Relaxed structures from a DFT study of the reaction O-H* + MoO2Cl2 → O-MoO2Cl* + HCl (first ligand exchange) on hydroxylated monoclinic ZrO2(-111), with 4.5 bridging OH per nm²

They can include metastable forms and reference structures, such as a clean host or a free molecule. Learned potentials proposed many of the starting structures, and made any amorphous part.

A slab (H12O78Zr36), relaxed in r2SCAN+rVV10 with the first 45 atoms held:
126
Lattice="11.9703 0 0 -4.9808 11.1149 0 0 0 25" pbc="T T F"
H 0.136 2.003 6.001
H 6.455 5.707 6.001
H 0.808 9.414 6
H 7.439 2.711 6.131
H 1.79 6.416 6.131
H -3.862 10.115 6.135
O -0.314 2.757 6.399
O 6.005 6.461 6.4
O 0.357 10.167 6.4
O 7.946 3.331 6.665
O 2.297 7.037 6.664
O -3.355 10.739 6.665
O 10.665 0.424 7.316
O 5.014 4.129 7.315
O -0.636 7.834 7.316
O 4.149 0.677 7.63
O 8.146 0.699 7.563
Zr 9.684 2.355 7.648
O -1.501 4.382 7.631
O 2.496 4.404 7.561
Zr 4.033 6.059 7.648
O -3.155 8.109 7.562
O 4.819 8.087 7.63
Zr -1.617 9.764 7.647
Zr 3.741 2.632 8.046
Zr -1.91 6.337 8.046
Zr 4.411 10.042 8.046
Zr 6.226 0.108 8.101
Zr 0.575 3.813 8.1
Zr 6.894 7.518 8.101
O 1.751 2.014 8.175
O 8.07 5.719 8.178
O 2.42 9.424 8.178
Zr 0.501 0.4 8.405
Zr 6.821 4.106 8.405
Zr 1.17 7.811 8.405
O 5.89 2.14 8.743
O 0.24 5.845 8.743
O 6.559 9.55 8.743
O -0.659 2.231 9.026
O 5.661 5.936 9.027
O 0.01 9.641 9.027
O 8.57 3.07 9.241
O 2.919 6.775 9.241
O -2.731 10.48 9.241
O 3.797 3.013 9.988
O -1.853 6.719 9.988
O 4.467 10.423 9.988
O 6.686 0.196 10.318
O 1.035 3.901 10.317
O 7.355 7.606 10.318
O 0.242 0.315 10.546
O 6.562 4.02 10.546
O 0.911 7.725 10.546
Zr 5.562 2.031 10.844
Zr -0.088 5.736 10.844
Zr 6.231 9.441 10.844
O 4.246 0.464 11.011
O -1.404 4.169 11.01
O 4.916 7.874 11.011
Zr -0.283 2.341 11.171
Zr 6.037 6.045 11.171
Zr 0.386 9.751 11.171
Zr 8.62 3.557 11.262
Zr 2.969 7.262 11.263
Zr -2.681 10.967 11.262
O 9.742 1.726 11.42
O 4.092 5.431 11.421
O -1.558 9.136 11.42
Zr 8.424 0.159 11.586
Zr 2.774 3.865 11.585
Zr -2.876 7.569 11.585
O 1.777 1.875 11.884
O 8.096 5.581 11.885
O 2.446 9.286 11.885
O 7.302 1.995 12.112
O 1.652 5.7 12.112
O -3.998 9.405 12.112
O 4.539 2.881 12.44
O -1.111 6.585 12.44
O 5.209 10.29 12.441
O -0.226 2.837 13.197
O 6.094 6.542 13.197
O 0.444 10.246 13.197
O 8.998 3.661 13.395
O 3.347 7.367 13.395
O -2.302 11.072 13.395
O 8.096 0.049 13.69
O 2.446 3.754 13.69
O -3.204 7.46 13.69
Zr 1.529 1.781 14.024
Zr 7.848 5.486 14.024
Zr 2.198 9.19 14.024
O 0.271 0.178 14.253
Zr 7.767 2.086 14.327
O 6.59 3.883 14.253
Zr 2.115 5.791 14.327
O 0.939 7.588 14.252
Zr -3.534 9.496 14.327
Zr 4.602 3.261 14.378
Zr -1.049 6.967 14.378
Zr 5.272 10.671 14.379
O 9.84 1.516 14.796
Zr -1.349 3.541 14.788
O 4.19 5.221 14.797
Zr 4.971 7.246 14.788
O -1.461 8.926 14.797
Zr -0.679 10.952 14.788
O 5.845 1.494 14.869
O 0.195 5.199 14.869
O 6.515 8.904 14.869
O 3.326 1.764 15.116
O -2.325 5.469 15.116
O 3.996 9.173 15.117
O 0.394 2.563 15.764
O 6.714 6.268 15.764
O 1.064 9.972 15.764
O 8.652 3.14 16.03
O 2.999 6.846 16.03
O -2.649 10.551 16.03
H 0.903 3.187 16.292
H 7.223 6.892 16.292
H 1.573 10.596 16.292
H 1.88 0.188 16.429
H 8.2 3.892 16.43
H 2.546 7.596 16.43

A slab (Cl2H12MoO80Zr36), relaxed in r2SCAN+rVV10 with the first 45 atoms held:
131
Lattice="11.9703 0 0 -4.9808 11.1149 0 0 0 25" pbc="T T F"
H 0.136 2.003 6.001
H 6.455 5.707 6.001
H 0.808 9.414 6
H 7.439 2.711 6.131
H 1.79 6.416 6.131
H -3.862 10.115 6.135
O -0.314 2.757 6.399
O 6.005 6.461 6.4
O 0.357 10.167 6.4
O 7.946 3.331 6.665
O 2.297 7.037 6.664
O -3.355 10.739 6.665
O 10.665 0.424 7.316
O 5.014 4.129 7.315
O -0.636 7.834 7.316
O 4.149 0.677 7.63
O 8.146 0.699 7.563
Zr 9.684 2.355 7.648
O -1.501 4.382 7.631
O 2.496 4.404 7.561
Zr 4.033 6.059 7.648
O -3.155 8.109 7.562
O 4.819 8.087 7.63
Zr -1.617 9.764 7.647
Zr 3.741 2.632 8.046
Zr -1.91 6.337 8.046
Zr 4.411 10.042 8.046
Zr 6.226 0.108 8.101
Zr 0.575 3.813 8.1
Zr 6.894 7.518 8.101
O 1.751 2.014 8.175
O 8.07 5.719 8.178
O 2.42 9.424 8.178
Zr 0.501 0.4 8.405
Zr 6.821 4.106 8.405
Zr 1.17 7.811 8.405
O 5.89 2.14 8.743
O 0.24 5.845 8.743
O 6.559 9.55 8.743
O -0.659 2.231 9.026
O 5.661 5.936 9.027
O 0.01 9.641 9.027
O 8.57 3.07 9.241
O 2.919 6.775 9.241
O -2.731 10.48 9.241
O 3.802 3.022 9.976
O -1.857 6.711 9.986
O 4.472 10.428 9.996
O 6.692 0.194 10.316
O 1.021 3.903 10.31
O 7.352 7.598 10.324
O 0.235 0.314 10.544
O 6.569 4.019 10.547
O 0.914 7.731 10.545
Zr 5.56 2.027 10.834
Zr -0.091 5.741 10.842
Zr 6.223 9.445 10.866
O 4.246 0.464 10.997
O -1.406 4.167 11.044
O 4.915 7.877 11.011
Zr -0.277 2.336 11.168
Zr 6.039 6.041 11.175
Zr 0.389 9.754 11.167
Zr -2.681 10.966 11.25
Zr 8.625 3.55 11.28
Zr 2.97 7.269 11.26
O 9.745 1.729 11.444
O 4.094 5.437 11.414
O -1.559 9.135 11.41
Zr 8.441 0.147 11.593
Zr 2.772 3.872 11.56
Zr -2.878 7.571 11.581
O 1.784 1.88 11.847
O 8.108 5.559 11.906
O 2.453 9.296 11.895
O 7.296 1.989 12.107
O 1.651 5.704 12.093
O -3.997 9.405 12.101
O 4.527 2.883 12.411
O -1.115 6.602 12.43
O 5.216 10.296 12.486
O -0.221 2.809 13.207
O 6.094 6.551 13.193
O 0.452 10.26 13.181
O 3.341 7.356 13.384
O -2.311 11.066 13.377
O 8.988 3.617 13.507
O 8.158 0.095 13.709
O 2.454 3.758 13.653
O -3.219 7.463 13.681
Zr 1.562 1.757 13.999
Zr 7.84 5.484 14.039
Zr 2.176 9.194 14.035
O 0.235 0.177 14.201
O 6.548 3.893 14.203
O 0.935 7.594 14.23
Zr 7.663 2.074 14.286
Zr 4.557 3.27 14.347
Zr 2.138 5.802 14.308
Zr -3.56 9.5 14.31
Zr -1.07 6.997 14.365
Zr 5.27 10.682 14.467
O 5.779 1.487 14.76
Zr -1.195 3.659 14.802
O 0.184 5.232 14.768
O 4.179 5.23 14.784
Zr 4.968 7.257 14.78
O -1.479 8.94 14.766
O 6.486 8.914 14.836
Zr -0.685 10.949 14.782
O 3.326 1.754 15.105
O -2.334 5.482 15.099
O 3.993 9.16 15.08
O 9.688 1.631 15.185
O 0.546 2.591 15.621
O 1.019 9.961 15.722
O 6.695 6.262 15.759
O 2.996 6.858 16.012
O -2.696 10.546 16.002
H 1.601 10.484 16.304
O 7.9 2.87 16.357
H 7.202 6.794 16.38
H 2.549 7.594 16.445
H 1.808 0.135 16.455
H 0.645 2.572 16.575
O 7.978 0.22 16.898
H 7.327 3.443 16.876
Mo 9.064 1.483 17.279
Cl 10.979 0.093 17.375
Cl -1.39 3.641 17.432
O 8.721 1.86 18.882

A slab (Cl2H12MoO80Zr36), relaxed in r2SCAN+rVV10 with the first 45 atoms held:
131
Lattice="11.9703 0 0 -4.9808 11.1149 0 0 0 25" pbc="T T F"
H 0.136 2.003 6.001
H 6.455 5.707 6.001
H 0.808 9.414 6
H 7.439 2.711 6.131
H 1.79 6.416 6.131
H -3.862 10.115 6.135
O -0.314 2.757 6.399
O 6.005 6.461 6.4
O 0.357 10.167 6.4
O 7.946 3.331 6.665
O 2.297 7.037 6.664
O -3.355 10.739 6.665
O 10.665 0.424 7.316
O 5.014 4.129 7.315
O -0.636 7.834 7.316
O 4.149 0.677 7.63
O 8.146 0.699 7.563
Zr 9.684 2.355 7.648
O -1.501 4.382 7.631
O 2.496 4.404 7.561
Zr 4.033 6.059 7.648
O -3.155 8.109 7.562
O 4.819 8.087 7.63
Zr -1.617 9.764 7.647
Zr 3.741 2.632 8.046
Zr -1.91 6.337 8.046
Zr 4.411 10.042 8.046
Zr 6.226 0.108 8.101
Zr 0.575 3.813 8.1
Zr 6.894 7.518 8.101
O 1.751 2.014 8.175
O 8.07 5.719 8.178
O 2.42 9.424 8.178
Zr 0.501 0.4 8.405
Zr 6.821 4.106 8.405
Zr 1.17 7.811 8.405
O 5.89 2.14 8.743
O 0.24 5.845 8.743
O 6.559 9.55 8.743
O -0.659 2.231 9.026
O 5.661 5.936 9.027
O 0.01 9.641 9.027
O 8.57 3.07 9.241
O 2.919 6.775 9.241
O -2.731 10.48 9.241
O 3.794 3.007 9.989
O -1.846 6.729 9.99
O 4.475 10.441 9.972
O 6.669 0.2 10.309
O 1.036 3.89 10.326
O 7.36 7.607 10.311
O 6.564 4.027 10.542
O 0.904 7.725 10.543
O 0.252 0.314 10.554
Zr 5.557 2.038 10.843
Zr 6.23 9.439 10.837
Zr -0.096 5.739 10.864
O 4.24 0.465 11.048
O -1.404 4.172 11.005
O 4.914 7.874 10.989
Zr -0.274 2.336 11.182
Zr 6.037 6.051 11.162
Zr 2.969 7.26 11.247
Zr 0.391 9.748 11.161
Zr 8.622 3.567 11.253
Zr -2.682 10.961 11.299
O 9.748 1.734 11.423
O 4.093 5.429 11.413
O -1.554 9.146 11.451
Zr 8.422 0.171 11.554
Zr 2.772 3.863 11.589
Zr -2.861 7.565 11.582
O 2.453 9.291 11.843
O 1.794 1.857 11.919
O 8.102 5.596 11.884
O 7.303 2.006 12.093
O 1.654 5.7 12.101
O -4.008 9.388 12.12
O 4.546 2.898 12.439
O 5.172 10.276 12.403
O -1.113 6.596 12.467
O -0.209 2.869 13.191
O 6.1 6.562 13.178
O 0.465 10.243 13.198
O 8.997 3.666 13.378
O 3.341 7.36 13.375
O -2.322 11.031 13.53
O 8.107 0.065 13.651
O 2.447 3.762 13.689
O -3.147 7.513 13.696
Zr 7.829 5.496 14.017
Zr 2.236 9.175 13.987
O 0.217 0.17 14.1
Zr 1.52 1.777 14.064
O 6.594 3.902 14.236
O 0.905 7.611 14.19
Zr 7.803 2.109 14.304
Zr 2.081 5.796 14.312
Zr -3.655 9.454 14.323
Zr 5.223 10.694 14.333
Zr 4.592 3.303 14.374
Zr -1.056 6.994 14.445
O 5.869 1.542 14.816
O 9.833 1.534 14.788
Zr -1.348 3.583 14.765
O 0.141 5.236 14.761
O 4.183 5.246 14.787
Zr 4.952 7.247 14.774
O 6.413 8.911 14.758
Zr -0.504 11.085 14.785
O 3.359 1.773 15.097
O -2.342 5.485 15.082
O -1.586 9.092 15.111
O 3.982 9.175 15.11
O 1.23 10.009 15.643
O 0.387 2.654 15.71
O 6.711 6.29 15.725
O 8.667 3.172 16.012
O 2.935 6.852 15.997
H 7.343 6.878 16.173
H 8.219 3.917 16.429
H 2.449 7.566 16.425
H 0.416 2.179 16.546
O -3.515 8.327 16.51
H 1.561 10.237 16.514
Cl -3.631 11.044 16.812
H 7.672 8.606 17.004
O -0.812 10.692 17.016
Cl -0.504 7.372 17.223
Mo -1.875 9.317 17.233
O -2.173 9.195 18.883

A slab (Cl2H12MoO80Zr36), relaxed in r2SCAN+rVV10 with the first 45 atoms held:
131
Lattice="11.9703 0 0 -4.9808 11.1149 0 0 0 25" pbc="T T F"
H 0.136 2.003 6.001
H 6.455 5.707 6.001
H 0.808 9.414 6
H 7.439 2.71 6.131
H 1.79 6.416 6.131
H -3.862 10.115 6.135
O -0.314 2.757 6.399
O 6.005 6.461 6.4
O 0.357 10.167 6.4
O 7.946 3.331 6.665
O 2.297 7.037 6.664
O -3.355 10.739 6.665
O 10.665 0.424 7.316
O 5.014 4.129 7.315
O -0.636 7.834 7.316
O 4.15 0.677 7.63
O 8.146 0.699 7.563
Zr 9.684 2.355 7.648
O -1.501 4.382 7.631
O 2.496 4.404 7.561
Zr 4.033 6.059 7.648
O -3.154 8.109 7.562
O 4.819 8.087 7.63
Zr -1.617 9.764 7.648
Zr 3.741 2.632 8.046
Zr -1.91 6.337 8.046
Zr 4.411 10.042 8.046
Zr 6.226 0.108 8.101
Zr 0.575 3.813 8.1
Zr 6.894 7.518 8.101
O 1.75 2.014 8.175
O 8.07 5.719 8.178
O 2.42 9.424 8.178
Zr 0.501 0.4 8.405
Zr 6.821 4.106 8.405
Zr 1.17 7.811 8.405
O 5.89 2.14 8.743
O 0.24 5.845 8.743
O 6.559 9.55 8.743
O -0.659 2.231 9.026
O 5.661 5.936 9.027
O 0.01 9.641 9.027
O 8.57 3.07 9.241
O 2.919 6.775 9.241
O -2.731 10.48 9.24
O 3.795 3.005 9.988
O -1.844 6.725 9.99
O 4.471 10.438 9.973
O 6.671 0.2 10.312
O 1.035 3.891 10.322
O 7.359 7.605 10.313
O 0.251 0.315 10.548
O 6.564 4.025 10.544
O 0.904 7.723 10.546
Zr 5.561 2.039 10.844
Zr 6.222 9.44 10.832
Zr -0.092 5.736 10.863
O 4.244 0.465 11.046
O -1.405 4.172 11.005
O 4.915 7.872 10.994
Zr -0.277 2.336 11.18
Zr 6.038 6.048 11.166
Zr 0.393 9.746 11.172
Zr 8.622 3.565 11.259
Zr 2.968 7.26 11.252
Zr -2.674 10.968 11.279
O 9.747 1.733 11.425
O 4.092 5.429 11.41
O -1.558 9.145 11.45
Zr 8.419 0.168 11.562
Zr 2.773 3.864 11.584
Zr -2.859 7.555 11.578
O 2.453 9.289 11.85
O 1.794 1.859 11.908
O 8.101 5.591 11.891
O 7.302 2.004 12.101
O 1.655 5.697 12.102
O -4.001 9.396 12.098
O 4.544 2.897 12.438
O 5.172 10.277 12.402
O -1.109 6.594 12.469
O -0.209 2.878 13.186
O 6.096 6.543 13.184
O 0.453 10.216 13.207
O 8.992 3.662 13.388
O 3.335 7.358 13.379
O -2.31 11.043 13.525
O 8.104 0.058 13.658
O 2.443 3.756 13.684
O -3.152 7.507 13.689
Zr 7.823 5.501 14.036
Zr 2.229 9.168 14.003
O 0.214 0.19 14.063
Zr 1.52 1.79 14.053
O 0.905 7.594 14.202
Zr -3.658 9.482 14.242
Zr 7.797 2.103 14.317
O 6.593 3.898 14.263
Zr 2.086 5.793 14.315
Zr 5.226 10.687 14.336
Zr 4.585 3.297 14.373
Zr -1.058 6.98 14.446
O 6.446 8.9 14.715
O 5.844 1.534 14.796
O 9.833 1.527 14.788
Zr -1.348 3.574 14.769
O 0.145 5.214 14.767
O 4.178 5.239 14.776
Zr 4.961 7.248 14.785
Zr -0.527 11.08 14.807
O 3.335 1.78 15.131
O -2.338 5.483 15.094
O 4.001 9.164 15.103
O -1.673 9.044 15.175
O 1.218 10.022 15.635
O 0.374 2.605 15.726
O 6.705 6.314 15.732
O 8.672 3.162 16.02
O 2.961 6.847 16
H 7.266 6.872 16.302
H 8.231 3.907 16.445
H 0.302 2.01 16.479
H 2.493 7.552 16.459
H 1.225 9.865 16.581
Cl -3.797 10.67 16.755
O -0.91 10.716 16.943
O -3.329 7.849 17.043
Cl -0.257 7.41 17.231
Mo -2.046 8.958 17.3
H 3.851 0.342 17.516
O -2.023 9.286 18.952

A slab (H12O78Zr36), relaxed in r2SCAN+rVV10 with the first 45 atoms held:
126
Lattice="11.9703 0 0 -4.9808 11.1149 0 0 0 25" pbc="T T F"
H 0.136 2.003 6.001
H 6.455 5.707 6.001
H 0.808 9.414 6
H 7.439 2.71 6.131
H 1.79 6.416 6.131
H -3.862 10.115 6.135
O -0.314 2.757 6.399
O 6.005 6.461 6.4
O 0.357 10.167 6.4
O 7.946 3.331 6.665
O 2.297 7.037 6.664
O -3.355 10.739 6.665
O 10.665 0.424 7.316
O 5.014 4.129 7.315
O -0.636 7.834 7.316
O 4.15 0.677 7.63
O 8.146 0.699 7.563
Zr 9.684 2.355 7.648
O -1.501 4.382 7.631
O 2.496 4.404 7.561
Zr 4.033 6.059 7.648
O -3.154 8.109 7.562
O 4.819 8.087 7.63
Zr -1.617 9.764 7.648
Zr 3.741 2.632 8.046
Zr -1.91 6.337 8.046
Zr 4.411 10.042 8.046
Zr 6.226 0.108 8.101
Zr 0.575 3.813 8.1
Zr 6.894 7.518 8.101
O 1.75 2.014 8.175
O 8.07 5.719 8.178
O 2.42 9.424 8.178
Zr 0.501 0.4 8.405
Zr 6.821 4.106 8.405
Zr 1.17 7.811 8.405
O 5.89 2.14 8.743
O 0.24 5.845 8.743
O 6.559 9.55 8.743
O -0.659 2.231 9.026
O 5.661 5.936 9.027
O 0.01 9.641 9.027
O 8.57 3.07 9.241
O 2.919 6.775 9.241
O -2.731 10.48 9.24
O 3.799 3.006 9.992
O -1.864 6.698 9.99
O 4.477 10.415 9.983
O 6.679 0.198 10.31
O 1.03 3.903 10.327
O 7.353 7.598 10.321
O 0.238 0.314 10.549
O 6.571 4.022 10.543
O 0.902 7.717 10.54
Zr 5.543 2.034 10.833
Zr -0.087 5.741 10.847
Zr 6.236 9.437 10.855
O 4.246 0.467 11.029
O 4.918 7.875 11.026
O -1.399 4.166 11.056
Zr -0.271 2.335 11.199
Zr 6.037 6.04 11.174
Zr 0.379 9.743 11.166
Zr 8.635 3.57 11.27
Zr 2.968 7.256 11.257
Zr -2.689 10.964 11.263
O 9.729 1.732 11.439
O 4.089 5.432 11.403
O -1.568 9.133 11.405
Zr 8.431 0.138 11.542
Zr 2.776 3.865 11.595
Zr -2.882 7.566 11.592
O 1.807 1.871 11.864
O 8.092 5.567 11.912
O 2.438 9.271 11.861
O 7.294 2.001 12.099
O 1.654 5.701 12.114
O -4.007 9.403 12.111
O -1.115 6.607 12.433
O 5.209 10.312 12.441
O 4.601 2.934 12.453
O -0.212 2.74 13.216
O 6.078 6.498 13.204
O 0.426 10.212 13.187
O 3.338 7.362 13.395
O -2.342 11.055 13.4
O 8.934 3.659 13.49
O 8.077 0.019 13.616
O 2.457 3.744 13.674
O -3.231 7.463 13.685
Zr 1.528 1.76 14.032
Zr 2.173 9.174 14.014
Zr 7.824 5.492 14.071
Zr 7.712 2.021 14.181
O 0.221 0.161 14.29
Zr 2.123 5.783 14.331
O 0.932 7.583 14.269
Zr -3.583 9.488 14.341
Zr 4.599 3.247 14.407
Zr -1.074 6.978 14.375
Zr 5.213 10.717 14.39
O 6.636 3.841 14.574
O 5.827 1.433 14.8
O 0.176 5.219 14.782
O 4.18 5.206 14.818
Zr 4.96 7.28 14.786
O -1.484 8.926 14.792
O 6.44 8.901 14.787
Zr -0.697 10.931 14.782
Zr -1.266 3.624 14.889
O 9.581 1.555 14.978
O 3.348 1.747 15.11
O -2.357 5.502 15.122
O 3.958 9.217 15.117
O 0.511 2.57 15.679
O 6.66 6.334 15.782
O 1.048 9.962 15.757
O 3.019 6.867 16.023
O -2.671 10.551 16.027
H 6.416 5.581 16.332
H 1.567 10.578 16.284
H 1.868 0.183 16.444
H 2.567 7.616 16.429
H 0.475 2.574 16.638
O 10.33 3.514 16.865
H 9.964 4.319 17.241

A slab (ClH11MoO80Zr36), relaxed in r2SCAN+rVV10 with the first 45 atoms held:
129
Lattice="11.9703 0 0 -4.9808 11.1149 0 0 0 25" pbc="T T F"
H 0.136 2.003 6.001
H 6.455 5.707 6.001
H 0.808 9.414 6
H 7.439 2.711 6.131
H 1.79 6.416 6.131
H -3.862 10.115 6.135
O -0.314 2.757 6.399
O 6.005 6.461 6.4
O 0.357 10.167 6.4
O 7.946 3.331 6.665
O 2.297 7.037 6.664
O -3.355 10.739 6.665
O 10.665 0.424 7.316
O 5.014 4.129 7.315
O -0.636 7.834 7.316
O 4.149 0.677 7.63
O 8.146 0.699 7.563
Zr 9.684 2.355 7.648
O -1.501 4.382 7.631
O 2.496 4.404 7.561
Zr 4.033 6.059 7.648
O -3.155 8.109 7.562
O 4.819 8.087 7.63
Zr -1.617 9.764 7.647
Zr 3.741 2.632 8.046
Zr -1.91 6.337 8.046
Zr 4.411 10.042 8.046
Zr 6.226 0.108 8.101
Zr 0.575 3.813 8.1
Zr 6.894 7.518 8.101
O 1.751 2.014 8.175
O 8.07 5.719 8.178
O 2.42 9.424 8.178
Zr 0.501 0.4 8.405
Zr 6.821 4.106 8.405
Zr 1.17 7.811 8.405
O 5.89 2.14 8.743
O 0.24 5.845 8.743
O 6.559 9.55 8.743
O -0.659 2.231 9.026
O 5.661 5.936 9.027
O 0.01 9.641 9.027
O 8.57 3.07 9.241
O 2.919 6.775 9.241
O -2.731 10.48 9.241
O 3.789 2.991 9.993
O -1.85 6.722 9.988
O 4.464 10.419 9.982
O 6.673 0.198 10.315
O 1.036 3.887 10.327
O 7.356 7.6 10.314
O 0.251 0.317 10.543
O 6.562 4.02 10.543
O 0.908 7.724 10.545
Zr 5.559 2.034 10.846
Zr 6.227 9.438 10.837
Zr -0.093 5.738 10.862
O -1.401 4.171 11.021
O 4.92 7.877 11.032
O 4.245 0.461 11.065
Zr -0.279 2.334 11.172
Zr 6.038 6.041 11.169
Zr 0.397 9.743 11.169
Zr 8.621 3.56 11.256
Zr 2.967 7.256 11.254
Zr -2.679 10.955 11.282
O 9.736 1.737 11.397
O 4.084 5.425 11.396
O -1.557 9.139 11.442
Zr 8.425 0.17 11.573
Zr 2.773 3.86 11.593
Zr -2.864 7.557 11.581
O 1.783 1.843 11.922
O 8.105 5.583 11.887
O 2.46 9.285 11.86
O 7.299 1.998 12.108
O 1.654 5.698 12.104
O -4.008 9.401 12.1
O 4.555 2.909 12.444
O 5.235 10.364 12.413
O -1.11 6.597 12.455
O -0.232 2.795 13.197
O 6.074 6.463 13.189
O 0.457 10.205 13.201
O 8.98 3.648 13.388
O 3.336 7.359 13.386
O -2.365 11.019 13.521
O 8.098 0.042 13.666
O 2.429 3.751 13.686
O -3.173 7.471 13.694
Zr 7.821 5.479 14.027
Zr 2.213 9.167 14.012
Zr 1.503 1.777 14.065
O 0.911 7.582 14.222
Zr 7.8 2.09 14.321
O 6.596 3.88 14.323
Zr 2.081 5.781 14.326
Zr -3.636 9.434 14.31
Zr 4.586 3.288 14.384
Zr -1.058 6.964 14.436
Zr 5.234 10.654 14.365
O 0.276 0.144 14.503
O 6.382 8.833 14.567
O 5.85 1.504 14.813
O 9.83 1.511 14.783
Zr -1.356 3.559 14.782
O 0.144 5.184 14.753
O 4.169 5.223 14.79
Zr 4.943 7.243 14.774
Zr -0.542 11.067 14.782
O -1.547 9.004 15.021
O 3.325 1.768 15.08
O -2.35 5.462 15.088
O 3.973 9.182 15.142
O 6.717 6.34 15.749
O 1.158 9.972 15.694
O 0.365 2.628 15.763
O 8.694 3.137 16.034
O 2.95 6.843 16.006
H 7.221 6.968 16.281
H 0.182 1.934 16.406
H 2.475 7.56 16.442
H 8.251 3.885 16.45
O -3.639 9.257 16.504
H 1.576 10.344 16.474
O -1.186 10.828 16.868
Cl -0.722 7.264 17.226
Mo -1.983 9.279 17.178
O -2.211 9.237 18.849

A slab (ClH11MoO80Zr36), relaxed in r2SCAN+rVV10 with the first 45 atoms held:
129
Lattice="11.9703 0 0 -4.9808 11.1149 0 0 0 25" pbc="T T F"
H 0.136 2.003 6.001
H 6.455 5.707 6.001
H 0.808 9.414 6
H 7.439 2.711 6.131
H 1.79 6.416 6.131
H -3.862 10.115 6.135
O -0.314 2.757 6.399
O 6.005 6.461 6.4
O 0.357 10.167 6.4
O 7.946 3.331 6.665
O 2.297 7.037 6.664
O -3.355 10.739 6.665
O 10.665 0.424 7.316
O 5.014 4.129 7.315
O -0.636 7.834 7.316
O 4.149 0.677 7.63
O 8.146 0.699 7.563
Zr 9.684 2.355 7.648
O -1.501 4.382 7.631
O 2.496 4.404 7.561
Zr 4.033 6.059 7.648
O -3.155 8.109 7.562
O 4.819 8.087 7.63
Zr -1.617 9.764 7.647
Zr 3.741 2.632 8.046
Zr -1.91 6.337 8.046
Zr 4.411 10.042 8.046
Zr 6.226 0.108 8.101
Zr 0.575 3.813 8.1
Zr 6.894 7.518 8.101
O 1.751 2.014 8.175
O 8.07 5.719 8.178
O 2.42 9.424 8.178
Zr 0.501 0.4 8.405
Zr 6.821 4.106 8.405
Zr 1.17 7.811 8.405
O 5.89 2.14 8.743
O 0.24 5.845 8.743
O 6.559 9.55 8.743
O -0.659 2.231 9.026
O 5.661 5.936 9.027
O 0.01 9.641 9.027
O 8.57 3.07 9.241
O 2.919 6.775 9.241
O -2.731 10.48 9.241
O 3.79 2.993 9.992
O -1.849 6.722 9.989
O 4.465 10.422 9.981
O 6.672 0.199 10.313
O 1.035 3.887 10.328
O 7.357 7.601 10.314
O 0.251 0.316 10.544
O 6.562 4.021 10.544
O 0.907 7.725 10.544
Zr 5.558 2.034 10.844
Zr 6.227 9.439 10.838
Zr -0.094 5.739 10.862
O -1.4 4.17 11.022
O 4.92 7.876 11.026
O 4.245 0.461 11.061
Zr -0.28 2.333 11.175
Zr 6.039 6.043 11.169
Zr 0.397 9.743 11.17
Zr 8.621 3.561 11.256
Zr 2.968 7.259 11.252
Zr -2.678 10.954 11.281
O 9.737 1.737 11.398
O 4.084 5.426 11.399
O -1.555 9.138 11.443
Zr 8.425 0.169 11.571
Zr 2.773 3.861 11.59
Zr -2.862 7.556 11.583
O 1.783 1.843 11.922
O 8.104 5.585 11.886
O 2.46 9.287 11.857
O 7.299 2 12.105
O 1.653 5.701 12.103
O -4.005 9.399 12.098
O 4.551 2.906 12.441
O 5.224 10.351 12.414
O -1.11 6.59 12.461
O -0.236 2.793 13.205
O 6.076 6.469 13.188
O 0.459 10.211 13.201
O 8.979 3.653 13.386
O 3.342 7.365 13.383
O -2.348 11.02 13.524
O 8.094 0.045 13.665
O 2.43 3.758 13.682
O -3.171 7.472 13.697
Zr 7.825 5.48 14.025
Zr 2.216 9.173 14.01
Zr 1.503 1.77 14.063
O 0.911 7.588 14.206
Zr 7.797 2.094 14.313
O 6.592 3.885 14.313
Zr 2.086 5.791 14.315
Zr -3.637 9.435 14.307
O 0.268 0.143 14.421
Zr 4.584 3.293 14.378
Zr -1.051 6.968 14.442
Zr 5.234 10.663 14.364
O 6.384 8.837 14.578
O 5.843 1.512 14.809
O 9.826 1.522 14.763
Zr -1.356 3.551 14.792
O 0.16 5.2 14.8
O 4.168 5.227 14.795
Zr 4.947 7.249 14.774
Zr -0.541 11.072 14.783
O -1.545 9.005 15.026
O 3.315 1.784 15.094
O -2.341 5.453 15.083
O 3.973 9.185 15.141
O 6.719 6.337 15.749
O 1.16 9.975 15.692
O 0.371 2.602 15.757
O 8.686 3.137 16.029
O 2.943 6.847 16.005
H 7.221 6.964 16.283
H 0.862 3.072 16.436
H 8.241 3.883 16.448
H 2.467 7.566 16.436
O -3.64 9.282 16.498
H 1.575 10.34 16.476
O -1.178 10.837 16.868
Cl -0.735 7.269 17.233
Mo -1.987 9.294 17.178
O -2.216 9.245 18.849
